Relaxed structures from a DFT study of Al on Zn's site next to Li on Zn's site in InGaZnO4 (P2/m)

They can include metastable forms and reference structures, such as a clean host or a free molecule. Learned potentials proposed many of the starting structures, and made any amorphous part.

A periodic cell (AlGa24In24LiO96Zn22, charge +1, net moment 1 μB), relaxed in HSE06:
168
Lattice="-9.4983 3.2922 -8.6329 -2.0037 -9.8765 8.6329 -7.7547 6.5843 8.6329" pbc="T T T"
O -11.455 4.919 -5.469
O -8.598 3.291 -5.331
In -10.503 3.286 -4.355
In -10.5 0.004 -4.324
In -7.615 1.644 -4.347
O -6.649 0.023 -3.301
O -12.388 3.295 -3.303
O -9.566 -1.639 -3.179
O -9.553 1.66 -3.195
Li -12.39 6.673 -1.378
Zn -12.442 0.001 -1.32
Zn -6.689 0.007 -1.309
Ga -9.543 1.657 -1.251
Zn -12.4 3.254 -1.329
Zn -6.706 3.303 -1.331
Ga -9.581 4.972 -1.334
Ga -9.557 -1.64 -1.227
Ga -3.801 1.649 -1.25
O -13.474 4.98 -1.189
Ga -15.273 8.223 -1.225
O -4.706 0.001 -1.063
O -10.462 -3.293 -1.035
O -10.46 0.018 -1.034
O -10.437 3.33 -0.998
O -7.71 -1.642 -0.937
O -13.465 1.658 -0.919
O -7.71 1.655 -0.918
O -15.12 4.96 0.837
O -9.54 -4.943 0.929
O -3.793 -1.652 0.922
O -9.54 -1.64 0.927
O -3.8 1.649 0.915
O -9.548 1.666 0.937
O -15.284 8.213 0.945
O -12.55 -3.289 1.044
O -6.783 -3.292 1.027
O -12.546 0.016 1.042
O -6.788 0 1.047
O -1.035 -0.005 1.041
O -12.553 3.354 0.972
O -6.81 3.305 1.054
O -9.605 5.048 1.123
O -12.38 6.522 1.082
Ga -7.697 -4.942 1.239
Ga -1.943 -1.65 1.232
Ga -13.46 -1.64 1.221
Ga -7.697 -1.648 1.243
Ga -7.702 1.648 1.243
Ga -13.454 1.664 1.237
Zn -10.558 -6.592 1.306
Zn -10.566 -3.294 1.302
Zn -4.809 -3.293 1.346
Zn -10.562 0.009 1.316
Zn -4.804 0.001 1.33
Zn -10.559 3.302 1.329
Zn -16.295 6.574 1.311
Ga -13.373 4.957 1.462
O -7.7 -4.926 3.191
O -7.701 -1.66 3.192
O -1.956 -1.651 3.184
O -13.465 -1.631 3.17
O -7.708 1.637 3.192
O -13.44 1.685 3.181
O -7.684 4.945 3.198
O -10.619 6.58 3.161
O -13.432 8.199 3.155
O -10.609 -3.294 3.296
O -4.86 -3.287 3.327
O -10.606 -0.007 3.31
O -4.847 0.006 3.321
O -16.332 3.326 3.294
O -10.637 3.274 3.319
O -4.859 3.294 3.312
O -13.44 4.936 3.298
O -16.341 6.558 3.302
In -6.754 -6.583 4.293
In -9.625 -4.935 4.289
In -3.878 -4.934 4.333
In -12.536 -3.296 4.252
In -6.758 -3.294 4.347
In -9.63 -1.658 4.297
In -3.88 -1.643 4.322
In -12.514 0 4.28
In -6.76 -0.008 4.3
In -15.376 1.649 4.31
In -9.629 1.633 4.323
In -3.866 1.66 4.314
In -6.756 3.295 4.304
In -9.629 4.936 4.258
In -15.372 -1.664 4.358
In -12.49 3.272 4.419
In -15.395 4.942 4.396
In -12.486 6.608 4.35
O -8.655 -6.582 5.308
O -2.898 -6.59 5.31
O -14.385 -3.308 5.328
O -8.677 -3.296 5.346
O -2.899 -3.282 5.327
O -14.386 0.005 5.327
O -8.66 -0.023 5.331
O -14.414 3.28 5.349
O -8.661 3.292 5.303
O -5.779 -8.232 5.418
O -11.572 -4.917 5.414
O -5.811 -4.941 5.446
O -11.577 -1.677 5.419
O -5.827 1.64 5.435
O -17.299 1.657 5.44
O -11.522 4.963 5.434
O -5.811 -1.632 5.458
O -11.556 1.602 5.465
Zn -2.944 -6.586 7.294
Zn -8.722 -3.294 7.342
Ga -11.59 -1.678 7.306
Zn -14.453 -0.039 7.316
Zn -8.73 -0.018 7.318
Ga -5.889 1.657 7.349
Zn -14.447 3.28 7.346
Zn -8.716 3.298 7.289
Zn -8.693 6.582 7.281
Ga -5.817 -4.937 7.394
Ga -5.816 -1.645 7.399
Ga -17.302 1.643 7.393
Ga -11.556 1.625 7.417
Ga -11.548 4.941 7.397
O -6.729 -6.588 7.575
O -6.733 -3.286 7.584
O -18.216 -0.007 7.579
O -6.743 0.008 7.633
O -12.452 3.286 7.555
O -6.742 3.297 7.61
O -3.961 -8.234 7.7
O -3.966 -4.936 7.702
O -12.452 -0.048 7.652
O -15.46 1.624 7.711
O -9.711 1.644 7.707
O -9.707 4.941 7.71
O -9.781 -4.943 7.757
O -12.431 -3.293 7.793
O -15.448 -1.676 7.768
O -9.786 -1.647 7.768
O -5.807 -4.936 9.542
O -5.798 -1.642 9.564
O -11.547 1.641 9.558
O -8.793 -3.293 9.666
O -14.532 0.003 9.697
O -8.8 -0.006 9.685
O -8.781 3.284 9.685
Ga -3.956 -8.236 9.847
O -11.612 -1.771 9.76
Ga -15.424 -1.662 9.809
Ga -9.719 -4.926 9.885
Al -12.545 -3.302 9.903
Ga -9.719 -1.658 9.888
Zn -6.794 0.02 9.938
Ga -9.701 1.648 9.885
Zn -6.823 -6.582 9.958
Zn -6.814 -3.295 9.979
Zn -12.564 -0.01 9.952
O -9.677 -1.648 11.828
O -9.707 1.651 11.827
O -12.604 0.016 11.942
O -6.847 -3.3 11.963
In -11.623 -1.641 12.891
In -8.75 0.006 12.94
In -8.746 -3.294 12.976
O -10.691 -3.292 13.915
O -7.803 -4.948 14.095

A periodic cell (AlGa24In24LiO96Zn22), relaxed in HSE06:
168
Lattice="-9.4983 3.2922 -8.6329 -2.0037 -9.8765 8.6329 -7.7547 6.5843 8.6329" pbc="T T T"
O -11.457 4.919 -5.464
O -8.605 3.3 -5.33
In -10.502 0.006 -4.305
In -7.619 1.652 -4.338
In -10.508 3.29 -4.342
O -6.638 0.005 -3.346
O -12.384 3.29 -3.291
O -9.546 -1.641 -3.193
O -9.554 1.671 -3.186
Zn -6.687 0.002 -1.356
Li -12.457 6.585 -1.365
Zn -12.444 0.011 -1.314
Ga -3.807 1.638 -1.277
Zn -12.452 3.337 -1.304
Zn -6.707 3.299 -1.323
Ga -9.584 4.97 -1.326
Ga -9.546 -1.638 -1.248
Ga -9.546 1.665 -1.242
Ga -15.276 8.219 -1.218
O -4.711 -0.005 -1.072
O -10.46 -3.287 -1.041
O -10.456 0.014 -1.043
O -10.442 3.334 -0.992
O -7.703 -1.64 -0.935
O -7.704 1.643 -0.935
O -13.466 1.66 -0.927
O -13.455 4.968 -0.866
O -9.537 -4.939 0.923
O -9.535 -1.639 0.929
O -3.799 -1.642 0.929
O -3.804 1.647 0.912
O -9.533 1.659 0.931
O -12.55 -3.297 1.037
O -6.784 -3.286 1.037
O -12.54 0 1.03
O -1.043 -0.007 1.034
O -12.525 3.28 1.047
O -6.807 3.299 1.047
O -15.29 4.949 0.96
O -15.284 8.219 0.95
O -6.783 0.002 1.055
O -9.602 5.053 1.118
O -12.361 6.588 1.121
Ga -7.693 -4.931 1.238
Ga -13.46 -1.646 1.222
Ga -7.693 -1.642 1.243
Ga -1.96 -1.646 1.239
Ga -13.452 1.647 1.234
Ga -13.417 4.954 1.171
Zn -10.559 -6.592 1.307
Zn -10.564 -3.289 1.299
Zn -4.808 -3.285 1.334
Zn -10.558 0.008 1.316
Zn -4.806 0.003 1.343
Ga -7.694 1.642 1.258
Zn -10.559 3.298 1.318
Zn -16.321 6.587 1.322
O -13.442 4.943 3.148
O -7.702 -4.924 3.19
O -7.698 -1.65 3.197
O -13.46 -1.628 3.166
O -1.957 -1.649 3.191
O -13.456 1.646 3.184
O -7.7 1.638 3.206
O -7.678 4.933 3.203
O -10.586 6.584 3.155
O -13.446 8.237 3.152
O -10.61 -3.29 3.293
O -4.856 -3.285 3.323
O -10.603 -0.003 3.31
O -4.845 0.013 3.335
O -16.357 3.287 3.309
O -10.6 3.269 3.311
O -4.86 3.288 3.326
O -16.37 6.594 3.314
In -12.499 6.587 4.239
In -6.756 -6.586 4.301
In -9.628 -4.932 4.291
In -3.878 -4.933 4.324
In -12.537 -3.293 4.255
In -6.757 -3.291 4.337
In -9.626 -1.653 4.296
In -3.879 -1.639 4.331
In -12.512 0.003 4.291
In -6.75 0.001 4.333
In -15.378 1.643 4.324
In -9.628 1.636 4.336
In -12.505 3.295 4.296
In -6.746 3.286 4.343
In -15.371 4.943 4.283
In -9.623 4.933 4.265
In -15.368 -1.666 4.365
In -3.867 1.662 4.366
O -8.66 -6.574 5.314
O -2.903 -6.589 5.312
O -14.373 -3.293 5.326
O -8.676 -3.295 5.343
O -2.902 -3.289 5.33
O -14.388 0.003 5.336
O -8.662 -0.022 5.338
O -14.398 3.303 5.305
O -8.657 3.294 5.318
O -5.792 -8.254 5.394
O -11.568 -4.912 5.419
O -5.811 -4.942 5.441
O -11.57 -1.672 5.42
O -17.305 1.647 5.45
O -11.567 1.628 5.444
O -11.542 4.961 5.39
O -5.811 -1.645 5.455
O -5.803 1.638 5.469
Zn -2.947 -6.587 7.298
Zn -8.721 -3.295 7.339
Ga -11.588 -1.678 7.309
Zn -14.453 -0.04 7.324
Zn -8.707 -0.012 7.331
Zn -14.443 3.293 7.298
Zn -8.693 3.292 7.309
Ga -11.555 4.941 7.35
Zn -8.697 6.578 7.286
Ga -5.818 -4.942 7.39
Ga -5.814 -1.645 7.404
Ga -17.302 1.643 7.396
Ga -11.557 1.635 7.39
Ga -5.784 1.654 7.419
O -6.726 -6.596 7.557
O -6.734 -3.294 7.583
O -18.22 -0.006 7.589
O -12.446 -0.04 7.639
O -6.724 0.003 7.617
O -12.457 3.294 7.563
O -6.72 3.292 7.601
O -3.97 -8.236 7.688
O -3.97 -4.937 7.699
O -15.455 1.643 7.696
O -9.716 1.643 7.699
O -9.722 4.938 7.688
O -9.778 -4.944 7.758
O -12.426 -3.293 7.794
O -15.453 -1.671 7.763
O -9.78 -1.649 7.762
O -5.81 -4.949 9.544
O -5.801 -1.658 9.566
O -11.551 1.646 9.558
O -8.794 -3.296 9.675
O -11.609 -1.759 9.748
O -14.529 0.019 9.681
O -8.818 -0.009 9.68
O -8.805 3.294 9.671
Ga -15.418 -1.655 9.804
Ga -3.965 -8.239 9.856
Ga -9.72 -4.93 9.892
Al -12.546 -3.292 9.895
Ga -9.722 -1.66 9.89
Zn -12.564 -0.003 9.948
Ga -9.709 1.649 9.883
Zn -6.822 -6.592 9.977
Zn -6.812 -3.303 9.982
Zn -6.815 0.002 9.951
O -9.681 -1.65 11.832
O -9.706 1.651 11.827
O -12.605 0.016 11.94
O -6.846 -3.308 11.966
In -11.627 -1.644 12.897
In -8.747 -3.298 12.972
In -8.752 0.005 12.955
O -10.686 -3.294 13.92
O -7.803 -4.939 14.099

A periodic cell (AlGa24In24LiO96Zn22, charge +1, net moment 1 μB), relaxed in DD-r2SCAN (24.7% exact exchange):
168
Lattice="-9.4467 3.2725 -8.5453 -1.9887 -9.8174 8.5453 -7.7065 6.545 8.5453" pbc="T T T"
O -11.39 4.888 -5.417
O -8.55 3.269 -5.281
In -10.441 0.003 -4.279
In -7.573 1.633 -4.302
In -10.444 3.266 -4.311
O -6.613 0.023 -3.258
O -12.317 3.275 -3.266
O -9.499 1.649 -3.158
O -9.516 -1.631 -3.14
Li -12.313 6.635 -1.362
Zn -12.37 0 -1.298
Zn -6.648 0.006 -1.282
Zn -12.323 3.228 -1.308
Zn -6.667 3.285 -1.308
Ga -9.529 4.941 -1.314
Ga -9.505 -1.632 -1.207
Ga -9.488 1.646 -1.231
Ga -3.781 1.64 -1.229
O -13.389 4.951 -1.184
Ga -15.186 8.172 -1.207
O -10.402 -3.275 -1.019
O -10.4 0.017 -1.018
O -4.678 0 -1.046
O -10.374 3.308 -0.983
O -7.668 -1.635 -0.928
O -13.39 1.648 -0.911
O -7.666 1.644 -0.907
O -15.031 4.929 0.825
O -9.483 -4.915 0.922
O -9.483 -1.631 0.92
O -3.769 -1.644 0.915
O -3.776 1.639 0.907
O -9.491 1.655 0.93
O -15.192 8.16 0.94
O -12.477 -3.269 1.03
O -6.744 -3.275 1.014
O -12.474 0.018 1.028
O -6.748 -0.001 1.033
O -1.028 -0.006 1.027
O -12.484 3.338 0.955
O -6.771 3.285 1.04
O -9.549 5.016 1.109
O -12.313 6.48 1.07
Ga -7.65 -4.916 1.223
Ga -13.38 -1.63 1.204
Ga -7.65 -1.64 1.226
Ga -1.928 -1.642 1.215
Ga -7.655 1.637 1.226
Ga -13.375 1.656 1.22
Zn -10.497 -6.556 1.285
Zn -10.506 -3.277 1.281
Zn -4.782 -3.276 1.325
Zn -10.502 0.007 1.295
Zn -4.777 0 1.308
Zn -10.5 3.281 1.309
Zn -16.202 6.53 1.293
Ga -13.298 4.927 1.449
O -13.387 -1.621 3.134
O -1.942 -1.643 3.15
O -13.359 1.678 3.146
O -10.56 6.54 3.131
O -13.352 8.147 3.124
O -7.653 -4.897 3.157
O -7.654 -1.651 3.158
O -7.661 1.627 3.157
O -7.64 4.915 3.163
O -10.546 -3.276 3.258
O -4.831 -3.269 3.292
O -10.542 -0.007 3.272
O -4.818 0.005 3.283
O -16.235 3.307 3.26
O -10.577 3.254 3.282
O -4.83 3.274 3.274
O -13.363 4.904 3.27
O -16.244 6.515 3.269
In -9.569 -4.907 4.245
In -12.461 -3.277 4.207
In -12.439 -0.001 4.235
In -9.572 4.905 4.217
In -6.713 -6.545 4.252
In -3.854 -4.905 4.291
In -6.718 -3.275 4.305
In -15.281 -1.654 4.314
In -9.573 -1.649 4.253
In -3.856 -1.633 4.278
In -6.718 -0.008 4.258
In -15.286 1.638 4.267
In -9.572 1.623 4.278
In -3.842 1.65 4.267
In -6.714 3.274 4.261
In -12.412 6.566 4.315
In -12.417 3.251 4.381
In -15.305 4.911 4.361
O -2.879 -6.552 5.262
O -8.603 -6.543 5.259
O -14.298 -3.289 5.275
O -8.626 -3.277 5.296
O -2.88 -3.263 5.278
O -14.3 0.006 5.276
O -8.607 -0.024 5.281
O -14.329 3.257 5.303
O -8.609 3.271 5.253
O -5.744 -8.182 5.37
O -11.503 -4.889 5.361
O -5.776 -4.912 5.396
O -11.508 -1.666 5.366
O -5.775 -1.623 5.405
O -17.197 1.646 5.39
O -11.486 1.589 5.414
O -5.788 1.629 5.385
O -11.452 4.931 5.386
Zn -2.923 -6.547 7.231
Ga -11.523 -1.668 7.238
Zn -14.363 -0.04 7.249
Zn -8.66 3.276 7.224
Zn -8.638 6.541 7.218
Ga -5.783 -4.908 7.326
Zn -8.668 -3.274 7.275
Ga -5.783 -1.635 7.33
Zn -8.675 -0.021 7.252
Ga -17.2 1.631 7.325
Ga -11.487 1.613 7.348
Ga -5.853 1.647 7.285
Zn -14.358 3.257 7.283
Ga -11.479 4.91 7.331
O -6.688 -6.548 7.504
O -6.692 -3.266 7.511
O -18.106 -0.01 7.507
O -12.376 3.265 7.483
O -6.7 3.277 7.535
O -3.936 -8.186 7.623
O -3.942 -4.907 7.623
O -12.377 -0.049 7.578
O -6.7 0.007 7.556
O -15.368 1.611 7.634
O -9.652 1.632 7.63
O -9.648 4.909 7.634
O -9.725 -4.914 7.678
O -12.358 -3.274 7.714
O -15.356 -1.669 7.686
O -9.729 -1.638 7.689
O -5.769 -4.906 9.446
O -5.76 -1.631 9.469
O -11.474 1.63 9.464
O -8.74 -3.274 9.566
O -14.445 -0.002 9.598
O -8.745 -0.008 9.585
O -8.725 3.262 9.585
Ga -3.926 -8.187 9.742
O -11.54 -1.76 9.659
Ga -15.329 -1.657 9.71
Zn -6.782 -6.542 9.848
Ga -9.659 -4.898 9.78
Al -12.473 -3.283 9.799
Ga -9.658 -1.648 9.784
Zn -12.488 -0.011 9.846
Zn -6.752 0.023 9.834
Ga -9.639 1.637 9.78
Zn -6.773 -3.274 9.869
O -9.617 -1.639 11.707
O -9.646 1.639 11.706
O -6.803 -3.281 11.839
O -12.526 0.015 11.819
In -8.691 -3.275 12.845
In -11.551 -1.632 12.764
In -8.694 0.004 12.811
O -10.624 -3.274 13.78
O -7.753 -4.92 13.955

A periodic cell (AlGa24In24LiO96Zn22), relaxed in DD-r2SCAN (24.7% exact exchange):
168
Lattice="-9.4467 3.2725 -8.5453 -1.9887 -9.8174 8.5453 -7.7065 6.545 8.5453" pbc="T T T"
O -11.393 4.889 -5.409
O -8.556 3.279 -5.277
In -10.441 0.005 -4.257
In -7.576 1.641 -4.29
In -10.448 3.27 -4.296
O -6.6 0.004 -3.302
O -12.311 3.269 -3.252
O -9.491 -1.632 -3.153
O -9.5 1.66 -3.147
Zn -12.37 0.012 -1.29
Zn -6.646 0.001 -1.328
Ga -3.786 1.628 -1.252
Zn -12.376 3.316 -1.281
Zn -6.667 3.281 -1.297
Ga -9.531 4.94 -1.303
Li -12.38 6.545 -1.343
Ga -9.492 -1.629 -1.226
Ga -9.492 1.654 -1.22
Ga -15.186 8.167 -1.197
O -4.683 -0.006 -1.051
O -10.398 -3.269 -1.023
O -10.394 0.014 -1.026
O -10.381 3.313 -0.976
O -7.659 -1.631 -0.921
O -7.66 1.633 -0.922
O -13.388 1.651 -0.916
O -13.377 4.938 -0.858
O -9.478 -4.91 0.919
O -9.478 -1.629 0.923
O -3.774 -1.633 0.922
O -9.475 1.648 0.926
O -3.779 1.637 0.905
O -15.191 8.169 0.947
O -12.477 -3.277 1.026
O -6.743 -3.268 1.026
O -12.466 0.001 1.02
O -6.742 0.002 1.042
O -1.034 -0.007 1.023
O -12.452 3.261 1.038
O -6.767 3.28 1.035
O -15.197 4.918 0.956
O -9.544 5.021 1.106
O -12.291 6.548 1.116
Ga -7.645 -4.904 1.224
Ga -13.38 -1.636 1.207
Ga -7.645 -1.634 1.227
Ga -1.944 -1.637 1.222
Ga -13.371 1.639 1.221
Ga -7.646 1.632 1.241
Ga -13.336 4.925 1.162
Zn -10.497 -6.555 1.289
Zn -10.503 -3.271 1.28
Zn -4.78 -3.267 1.315
Zn -10.497 0.008 1.298
Zn -4.778 0.002 1.323
Zn -10.497 3.278 1.302
Zn -16.226 6.547 1.305
O -13.381 -1.619 3.134
O -13.361 4.912 3.121
O -10.522 6.544 3.129
O -13.365 8.187 3.125
O -7.654 -4.896 3.159
O -7.65 -1.641 3.164
O -1.943 -1.641 3.157
O -13.376 1.636 3.153
O -7.653 1.629 3.173
O -7.631 4.903 3.171
O -10.546 -3.271 3.258
O -4.826 -3.266 3.289
O -10.539 -0.003 3.275
O -4.814 0.013 3.3
O -10.537 3.25 3.279
O -16.26 3.266 3.276
O -4.828 3.268 3.292
O -16.273 6.554 3.281
In -9.57 -4.903 4.25
In -12.46 -3.274 4.213
In -12.436 0.002 4.25
In -15.279 4.913 4.244
In -9.565 4.903 4.229
In -12.423 6.546 4.205
In -6.714 -6.547 4.263
In -3.853 -4.904 4.284
In -6.715 -3.271 4.297
In -15.276 -1.656 4.325
In -9.568 -1.644 4.254
In -3.853 -1.629 4.29
In -6.708 0 4.29
In -15.286 1.632 4.284
In -9.569 1.626 4.296
In -3.842 1.651 4.325
In -12.429 3.275 4.259
In -6.704 3.266 4.301
O -5.756 -8.205 5.349
O -2.883 -6.55 5.267
O -8.607 -6.534 5.268
O -14.285 -3.274 5.278
O -8.623 -3.275 5.294
O -2.882 -3.27 5.283
O -14.3 0.003 5.289
O -8.608 -0.023 5.29
O -14.312 3.283 5.26
O -8.603 3.274 5.272
O -11.473 4.93 5.346
O -11.498 -4.883 5.368
O -5.774 -4.912 5.393
O -11.5 -1.662 5.369
O -5.774 -1.635 5.405
O -17.202 1.636 5.402
O -11.497 1.618 5.396
O -5.767 1.628 5.418
Zn -2.924 -6.547 7.237
Ga -11.521 -1.668 7.244
Zn -14.353 3.272 7.237
Zn -8.637 3.271 7.247
Zn -8.639 6.537 7.226
Ga -5.783 -4.912 7.324
Zn -8.666 -3.275 7.274
Ga -5.777 -1.635 7.337
Zn -14.362 -0.041 7.26
Zn -8.65 -0.014 7.267
Ga -17.199 1.631 7.331
Ga -11.488 1.625 7.325
Ga -11.486 4.911 7.289
Ga -5.747 1.644 7.351
O -6.684 -6.556 7.489
O -6.692 -3.273 7.512
O -18.108 -0.008 7.52
O -6.68 0.004 7.545
O -12.38 3.272 7.495
O -6.676 3.271 7.532
O -3.943 -8.187 7.613
O -3.944 -4.907 7.622
O -12.369 -0.039 7.568
O -15.362 1.631 7.621
O -9.657 1.631 7.624
O -9.662 4.908 7.614
O -9.72 -4.914 7.682
O -12.353 -3.274 7.717
O -15.358 -1.663 7.685
O -9.722 -1.64 7.685
O -5.77 -4.919 9.45
O -5.761 -1.648 9.473
O -11.477 1.635 9.466
O -8.74 -3.276 9.577
O -11.535 -1.749 9.649
O -14.441 0.016 9.585
O -8.761 -0.01 9.582
O -8.748 3.273 9.573
Ga -15.322 -1.648 9.707
Ga -3.935 -8.19 9.752
Ga -9.659 -4.902 9.79
Al -12.471 -3.273 9.795
Ga -9.66 -1.65 9.788
Zn -12.486 -0.004 9.845
Zn -6.772 0.002 9.846
Ga -9.645 1.638 9.78
Zn -6.78 -6.553 9.87
Zn -6.771 -3.283 9.876
O -9.619 -1.641 11.713
O -9.643 1.64 11.708
O -6.801 -3.289 11.845
O -12.526 0.015 11.82
In -8.69 -3.279 12.844
In -11.553 -1.635 12.774
In -8.695 0.004 12.828
O -10.616 -3.275 13.788
O -7.752 -4.911 13.961

A periodic cell (AlGa24In24LiO96Zn22), relaxed in r2SCAN:
168
Lattice="-9.5138 3.2959 -8.5977 -2.0024 -9.8877 8.5977 -7.7605 6.5918 8.5977" pbc="T T T"
O -11.474 4.923 -5.446
O -8.616 3.302 -5.316
In -10.516 0.005 -4.283
In -7.63 1.653 -4.315
In -10.521 3.293 -4.321
O -6.646 0.004 -3.315
O -12.398 3.292 -3.264
O -9.558 -1.644 -3.169
O -9.566 1.672 -3.163
Zn -12.458 0.012 -1.294
Zn -6.693 0.001 -1.333
Ga -3.814 1.64 -1.255
Zn -12.466 3.341 -1.285
Zn -6.714 3.304 -1.302
Ga -9.599 4.975 -1.305
Li -12.464 6.592 -1.346
Ga -9.56 -1.64 -1.229
Ga -9.56 1.667 -1.223
Ga -15.294 8.227 -1.201
O -4.722 -0.006 -1.052
O -10.478 -3.292 -1.024
O -10.473 0.014 -1.027
O -10.46 3.338 -0.976
O -7.71 -1.643 -0.924
O -7.711 1.644 -0.924
O -13.48 1.663 -0.919
O -13.468 4.976 -0.864
O -9.548 -4.946 0.923
O -9.547 -1.641 0.926
O -3.803 -1.645 0.924
O -3.809 1.649 0.908
O -9.545 1.66 0.929
O -15.302 8.227 0.949
O -12.559 -3.301 1.028
O -6.785 -3.292 1.027
O -12.548 0.001 1.021
O -6.784 0.001 1.043
O -1.036 -0.007 1.023
O -12.535 3.285 1.038
O -6.808 3.303 1.035
O -15.307 4.954 0.958
O -9.614 5.056 1.106
O -12.374 6.594 1.118
Ga -7.698 -4.939 1.227
Ga -13.473 -1.647 1.211
Ga -7.698 -1.645 1.23
Ga -1.956 -1.649 1.226
Ga -7.699 1.643 1.244
Ga -13.465 1.651 1.224
Ga -13.43 4.961 1.168
Zn -10.57 -6.601 1.294
Zn -10.576 -3.294 1.286
Zn -4.814 -3.29 1.32
Zn -10.571 0.008 1.303
Zn -4.81 0.002 1.328
Zn -10.57 3.301 1.306
Zn -16.34 6.593 1.31
O -13.476 -1.629 3.15
O -13.456 4.947 3.137
O -10.595 6.591 3.143
O -13.46 8.246 3.141
O -7.708 -4.931 3.175
O -7.705 -1.653 3.18
O -1.957 -1.652 3.174
O -13.47 1.649 3.169
O -7.707 1.641 3.189
O -7.686 4.938 3.187
O -10.62 -3.294 3.271
O -4.859 -3.289 3.302
O -10.612 -0.002 3.289
O -4.847 0.013 3.313
O -16.375 3.29 3.289
O -10.611 3.274 3.291
O -4.863 3.291 3.305
O -16.387 6.601 3.294
In -12.548 -3.297 4.239
In -12.51 6.593 4.232
In -6.761 -6.593 4.289
In -9.638 -4.938 4.277
In -3.879 -4.939 4.309
In -6.762 -3.295 4.323
In -15.384 -1.668 4.35
In -9.636 -1.655 4.282
In -3.88 -1.641 4.316
In -12.523 0.002 4.277
In -6.755 0 4.316
In -15.393 1.644 4.31
In -9.636 1.638 4.321
In -12.517 3.298 4.286
In -6.751 3.289 4.327
In -15.388 4.948 4.271
In -9.632 4.938 4.256
In -3.868 1.663 4.351
O -8.668 -6.581 5.308
O -2.903 -6.597 5.306
O -14.385 -3.297 5.317
O -8.684 -3.299 5.334
O -2.902 -3.293 5.322
O -14.402 0.004 5.328
O -8.668 -0.023 5.329
O -14.414 3.306 5.3
O -8.664 3.297 5.311
O -5.796 -8.263 5.385
O -11.579 -4.918 5.404
O -5.814 -4.948 5.428
O -11.581 -1.674 5.405
O -5.814 -1.647 5.442
O -17.323 1.648 5.437
O -11.577 1.63 5.432
O -11.553 4.965 5.383
O -5.807 1.639 5.455
Zn -2.945 -6.594 7.285
Zn -8.727 -3.298 7.321
Ga -11.602 -1.68 7.295
Zn -14.466 -0.041 7.308
Zn -8.711 -0.014 7.314
Zn -14.455 3.295 7.285
Zn -8.697 3.295 7.294
Ga -11.568 4.946 7.339
Zn -8.7 6.584 7.274
Ga -5.824 -4.948 7.373
Ga -5.82 -1.647 7.386
Ga -17.321 1.643 7.38
Ga -11.569 1.636 7.374
Ga -5.788 1.655 7.4
O -6.736 -6.603 7.54
O -12.473 3.296 7.546
O -6.744 -3.297 7.564
O -18.241 -0.008 7.571
O -12.462 -0.04 7.621
O -6.733 0.003 7.598
O -6.727 3.294 7.582
O -3.968 -8.246 7.663
O -9.785 -4.949 7.73
O -3.969 -4.942 7.672
O -15.463 -1.677 7.73
O -9.786 -1.651 7.733
O -15.468 1.643 7.671
O -9.721 1.643 7.674
O -9.727 4.943 7.664
O -12.448 -3.297 7.767
O -5.814 -4.955 9.506
O -5.804 -1.661 9.529
O -11.561 1.647 9.522
O -8.796 -3.3 9.629
O -14.537 0.015 9.638
O -8.817 -0.011 9.636
O -8.804 3.296 9.627
O -11.619 -1.761 9.701
Ga -3.961 -8.249 9.809
Ga -9.726 -4.937 9.846
Ga -15.43 -1.66 9.766
Ga -9.727 -1.662 9.844
Ga -9.711 1.65 9.836
Zn -6.827 -6.6 9.927
Al -12.558 -3.296 9.85
Zn -6.818 -3.307 9.933
Zn -12.573 -0.004 9.901
Zn -6.819 0.002 9.903
O -9.688 -1.653 11.782
O -9.711 1.652 11.776
O -6.848 -3.313 11.91
O -12.614 0.014 11.885
In -8.751 -3.303 12.923
In -11.634 -1.647 12.854
In -8.756 0.004 12.906
O -10.691 -3.298 13.88
O -7.805 -4.946 14.049
